Relaxed crystal structures

Zr2Cu4As5 (I4/mmm), relaxed in r2SCAN:
{"group": "I4/mmm", "cell": {"a": 3.805, "c": 24.965}, "sites": [["Zr", "4e", 0, 0, 0.166], ["Cu", "8g", 0, 0.5, 0.0621], ["As", "2a", 0, 0, 0], ["As", "4d", 0, 0.5, 0.25], ["As", "4e", 0, 0, 0.3734]]}

ZrNiCuAs2 (P3m1), relaxed in PBE:
{"group": "P3m1", "cell": {"a": 3.982, "c": 6.147}, "sites": [["Zr", "1a", 0, 0, 0], ["Cu", "1b", "1/3", "2/3", 0.6539], ["Ni", "1c", "2/3", "1/3", 0.3266], ["As", "1b", "1/3", "2/3", 0.2534], ["As", "1c", "2/3", "1/3", 0.7309]]}

ZrCu3As2 (P-3m1), relaxed in r2SCAN:
{"group": "P-3m1", "cell": {"a": 4.074, "c": 6.331}, "sites": [["Zr", "1a", 0, 0, 0], ["Cu", "2d", "1/3", "2/3", 0.6832], ["Cu", "1b", 0, 0, 0.5], ["As", "2d", "1/3", "2/3", 0.2526]]}

ZrNiCu2As2 (P-3m1), relaxed in r2SCAN:
{"group": "P-3m1", "cell": {"a": 4.024, "c": 6.233}, "sites": [["Zr", "1a", 0, 0, 0], ["Cu", "2d", "1/3", "2/3", 0.6712], ["Ni", "1b", 0, 0, 0.5], ["As", "2d", "1/3", "2/3", 0.2536]]}

Mg3Cu5As4 (P4mm), relaxed in PBE:
{"group": "P4mm", "cell": {"a": 5.613, "c": 6.211}, "sites": [["Cu", "4d", 0.2408, 0.2408, 0], ["Cu", "1a", 0, 0, 0.6965], ["Mg", "1b", 0.5, 0.5, 0.6806], ["Mg", "2c", 0.5, 0, 0.3247], ["As", "1a", 0, 0, 0.2868], ["As", "1b", 0.5, 0.5, 0.2468], ["As", "2c", 0.5, 0, 0.7483]]}

MgMnCu2As2 (P4mm), relaxed in r2SCAN:
{"group": "P4mm", "cell": {"a": 3.906, "c": 6.257}, "sites": [["Cu", "2c", 0.5, 0, 0], ["Mg", "1a", 0, 0, 0.6722], ["Mn", "1b", 0.5, 0.5, 0.3216], ["As", "1a", 0, 0, 0.2519], ["As", "1b", 0.5, 0.5, 0.7381]]}

Mg3Cu5As4 (Pm), relaxed in PBE:
{"group": "Pm", "cell": {"a": 6.933, "b": 3.965, "c": 7.26, "beta": 90.38}, "sites": [["Cu", "1a", 0.045, 0, 0.185], ["Mg", "1a", 0.439, 0, 0.2858], ["Mg", "1b", 0.8544, 0.5, 0.8014], ["Mg", "1b", 0.3606, 0.5, 0.6731], ["Cu", "1a", -0.0142, 0, 0.5419], ["Cu", "1a", 0.5033, 0, 0.9172], ["Cu", "1b", 0.7694, 0.5, 0.4073], ["Cu", "1b", 0.2689, 0.5, 0.0459], ["As", "1a", 0.634, 0, 0.5978], ["As", "1a", 0.1338, 0, 0.8611], ["As", "1b", 0.1338, 0.5, 0.3731], ["As", "1b", 0.6342, 0.5, 0.0926]]}

ZrCuAs2 (P4/nmm), relaxed in PBE:
{"group": "P4/nmm", "origin": 2, "cell": {"a": 3.804, "c": 9.489}, "sites": [["Zr", "2c", 0.25, 0.25, 0.2231], ["Cu", "2b", 0.75, 0.25, 0.5], ["As", "2a", 0.75, 0.25, 0], ["As", "2c", 0.25, 0.25, 0.677]]}

Mn4Cu3As4 (I-42m), relaxed in r2SCAN:
{"group": "I-42m", "cell": {"a": 5.242, "c": 12.653}, "sites": [["Cu", "2b", 0, 0, 0.5], ["Cu", "4c", 0, 0.5, 0], ["As", "8i", 0.2408, 0.2408, 0.1293], ["Mn", "8i", 0.2465, 0.2465, 0.3285]]}

Mn4Cu3As4 (Pm), relaxed in r2SCAN:
{"group": "Pm", "cell": {"a": 6.492, "b": 3.749, "c": 7.18, "beta": 90.4}, "sites": [["Mn", "1a", 0.039, 0, 0.177], ["Mn", "1a", 0.5423, 0, 0.3149], ["Mn", "1b", 0.9651, 0.5, 0.8249], ["Mn", "1b", 0.4387, 0.5, 0.6804], ["Cu", "1a", 0.1249, 0, 0.5642], ["Cu", "1a", 0.6138, 0, 0.939], ["Cu", "1b", 0.8873, 0.5, 0.4394], ["As", "1a", 0.7435, 0, 0.6234], ["As", "1a", 0.2484, 0, 0.8843], ["As", "1b", 0.262, 0.5, 0.3588], ["As", "1b", 0.7446, 0.5, 0.121]]}

Mn4Cu3As4 (P-42m), relaxed in r2SCAN:
{"group": "P-42m", "cell": {"a": 5.239, "c": 6.327}, "sites": [["Cu", "1d", 0.5, 0.5, 0], ["Cu", "2e", 0.5, 0, 0], ["As", "4n", 0.2388, 0.2388, 0.259], ["Mn", "4n", 0.2581, 0.2581, 0.6568]]}
